Relaxed crystal structures

RbInS2 (I-4m2), relaxed in r2SCAN:
{"group": "I-4m2", "cell": {"a": 3.927, "c": 14.322}, "sites": [["Rb", "2a", 0, 0, 0], ["In", "2c", 0, 0.5, 0.25], ["S", "4e", 0, 0, 0.3567]]}

RbInSe2 (I-4m2), relaxed in r2SCAN+rVV10:
{"group": "I-4m2", "cell": {"a": 4.076, "c": 14.643}, "sites": [["Rb", "2a", 0, 0, 0], ["In", "2c", 0, 0.5, 0.25], ["Se", "4e", 0, 0, 0.3607]]}

RbInTe2 (I-4m2), relaxed in r2SCAN+rVV10:
{"group": "I-4m2", "cell": {"a": 4.4, "c": 15.45}, "sites": [["Rb", "2a", 0, 0, 0], ["In", "2c", 0, 0.5, 0.25], ["Te", "4e", 0, 0, 0.363]]}

RbAlTe2 (I-4m2), relaxed in r2SCAN:
{"group": "I-4m2", "cell": {"a": 4.247, "c": 15.435}, "sites": [["Rb", "2a", 0, 0, 0], ["Al", "2c", 0, 0.5, 0.25], ["Te", "4e", 0, 0, 0.3527]]}

Rb2TlInS4 (C222), relaxed in r2SCAN+rVV10:
{"group": "C222", "cell": {"a": 14.2, "b": 5.571, "c": 5.569}, "sites": [["In", "2a", 0, 0, 0], ["Tl", "2c", 0.5, 0, 0.5], ["Rb", "4k", 0.25, 0.25, 0.7458], ["S", "8l", 0.1102, 0.2447, 0.2437]]}

RbInTeSe (Imm2), relaxed in r2SCAN+rVV10:
{"group": "Imm2", "cell": {"a": 4.145, "b": 4.35, "c": 15.009}, "sites": [["Rb", "2a", 0, 0, 0], ["In", "2b", 0, 0.5, 0.234], ["Se", "2a", 0, 0, 0.626], ["Te", "2a", 0, 0, 0.3498]]}
